Relaxed surfaces of CdAlSbTe (Pmn21)

Miller indices refer to the conventional cell with roughly a = 4.5 Å, b = 9.0 Å, c = 6.3 Å. A slab's termination, or an adsorbate's site, needn't be the most stable one. Unless it was free, the lattice is the bulk crystal's, which may come from another functional.

A (010) slab (4 Al, 4 Cd, 4 Sb and 4 Te atoms), relaxed in r2SCAN:
16
Lattice="4.4502 0 0 0 6.3851 0 0 0 30.0533" pbc="T T F"
Te 0 1.33 7.03
Cd 2.225 2.856 7.81
Al 0 0.122 9.386
Sb 2.225 5.008 9.533
Sb 0 1.791 11.495
Al 2.225 3.299 11.592
Cd 0 0.043 13.657
Te 2.225 4.653 13.876
Te 0 1.46 16.177
Cd 2.225 3.236 16.397
Al 0 0.107 18.461
Sb 2.225 4.984 18.558
Sb 0 1.815 20.52
Al 2.225 3.315 20.667
Cd 0 6.049 22.244
Te 2.225 4.523 23.023
